Relaxed surfaces of ZrTe (Pnma)

Miller indices refer to the conventional cell with roughly a = 7.4 Å, b = 3.8 Å, c = 6.9 Å. A slab's termination, or an adsorbate's site, needn't be the most stable one. Unless it was free, the lattice is the bulk crystal's, which may come from another functional.

A (101) slab (8 Te and 8 Zr atoms), relaxed in r2SCAN:
16
Lattice="3.8125 0 0 0 10.2091 0 0 0 23.8289" pbc="T T F"
Te 0.953 0.555 7.501
Te 0.953 6.362 8.081
Zr 0.953 3.463 8.531
Zr 2.859 8.711 8.452
Zr 2.859 5.398 10.184
Zr 0.953 0.203 10.381
Te 2.859 2.523 10.495
Te 2.859 8.338 11.283
Te 0.953 5.4 12.546
Te 0.953 1.007 13.334
Zr 2.859 3.327 13.448
Zr 0.953 8.34 13.645
Zr 2.859 0.067 15.297
Zr 0.953 5.028 15.377
Te 2.859 7.377 15.748
Te 2.859 2.975 16.328

A (101) slab (16 Te and 16 Zr atoms), relaxed in HSE06+D4 with the first 18 atoms held:
32
Lattice="7.6249 0 0 0 10.2091 0 0 0 23.8289" pbc="T T F"
Te 0.953 0.555 6.251
Te 4.766 0.555 6.251
Te 0.953 6.362 6.831
Te 4.766 6.362 6.831
Zr 2.859 8.711 7.202
Zr 6.672 8.711 7.202
Zr 0.953 3.463 7.281
Zr 4.766 3.463 7.281
Zr 2.859 5.398 8.934
Zr 6.672 5.398 8.934
Zr 0.953 0.203 9.131
Zr 4.766 0.203 9.131
Te 2.859 2.523 9.245
Te 6.672 2.523 9.245
Te 2.859 8.338 10.033
Te 6.672 8.338 10.033
Te 0.953 5.4 11.296
Te 4.766 5.4 11.296
Te 0.953 1.033 12.025
Te 4.766 1.033 12.025
Zr 2.859 3.341 12.141
Zr 6.672 3.341 12.141
Zr 0.953 8.374 12.33
Zr 4.766 8.374 12.33
Zr 2.859 0.085 13.963
Zr 6.672 0.085 13.963
Zr 0.953 5.051 14.074
Zr 4.766 5.051 14.074
Te 2.859 7.393 14.378
Te 6.672 7.393 14.378
Te 2.859 2.997 14.979
Te 6.672 2.997 14.979

A (101) slab with H added as an adsorbate (1 H, 16 Te and 16 Zr atoms), relaxed in HSE06+D4 with the first 18 atoms held:
33
Lattice="7.6249 0 0 0 10.2091 0 0 0 23.8289" pbc="T T F"
Te 0.953 0.555 6.251
Te 4.766 0.555 6.251
Te 0.953 6.362 6.831
Te 4.766 6.362 6.831
Zr 2.859 8.711 7.202
Zr 6.672 8.711 7.202
Zr 0.953 3.463 7.281
Zr 4.766 3.463 7.281
Zr 2.859 5.398 8.934
Zr 6.672 5.398 8.934
Zr 0.953 0.203 9.131
Zr 4.766 0.203 9.131
Te 2.859 2.523 9.245
Te 6.672 2.523 9.245
Te 2.859 8.338 10.033
Te 6.672 8.338 10.033
Te 0.953 5.4 11.296
Te 4.766 5.4 11.296
Te 0.953 1.078 11.972
Te 4.766 1.034 12.137
Zr 2.877 3.353 12.142
Zr 6.654 3.353 12.142
Zr 0.953 8.387 12.277
Zr 4.766 8.381 12.336
Zr 2.663 0.142 14.045
Zr 6.869 0.142 14.045
Zr 0.953 5.098 14.072
Zr 4.766 5.104 14.079
Te 2.845 7.428 14.361
Te 6.686 7.428 14.361
Te 2.862 3.08 14.989
Te 6.669 3.08 14.989
H 0.953 0.225 15.107

A (101) slab with OH added as an adsorbate (1 H, 1 O, 16 Te and 16 Zr atoms), relaxed in HSE06+D4 with the first 18 atoms held:
34
Lattice="7.6249 0 0 0 10.2091 0 0 0 23.8289" pbc="T T F"
Te 0.953 0.555 6.251
Te 4.766 0.555 6.251
Te 0.953 6.362 6.831
Te 4.766 6.362 6.831
Zr 2.859 8.711 7.202
Zr 6.672 8.711 7.202
Zr 0.953 3.463 7.281
Zr 4.766 3.463 7.281
Zr 2.859 5.398 8.934
Zr 6.672 5.398 8.934
Zr 0.953 0.203 9.131
Zr 4.766 0.203 9.131
Te 2.859 2.523 9.245
Te 6.672 2.523 9.245
Te 2.859 8.338 10.033
Te 6.672 8.338 10.033
Te 0.953 5.4 11.296
Te 4.766 5.4 11.296
Te 0.953 1.084 11.966
Te 4.766 1.045 12.162
Zr 2.875 3.35 12.155
Zr 6.657 3.351 12.155
Zr 0.953 8.39 12.287
Zr 4.766 8.377 12.321
Zr 2.65 0.131 14.06
Zr 6.882 0.132 14.061
Zr 0.954 5.107 14.069
Zr 4.765 5.127 14.073
Te 2.848 7.423 14.348
Te 6.684 7.423 14.349
Te 2.893 3.127 15.014
Te 6.639 3.127 15.014
O 0.954 0.342 15.374
H 0.954 1.127 15.932
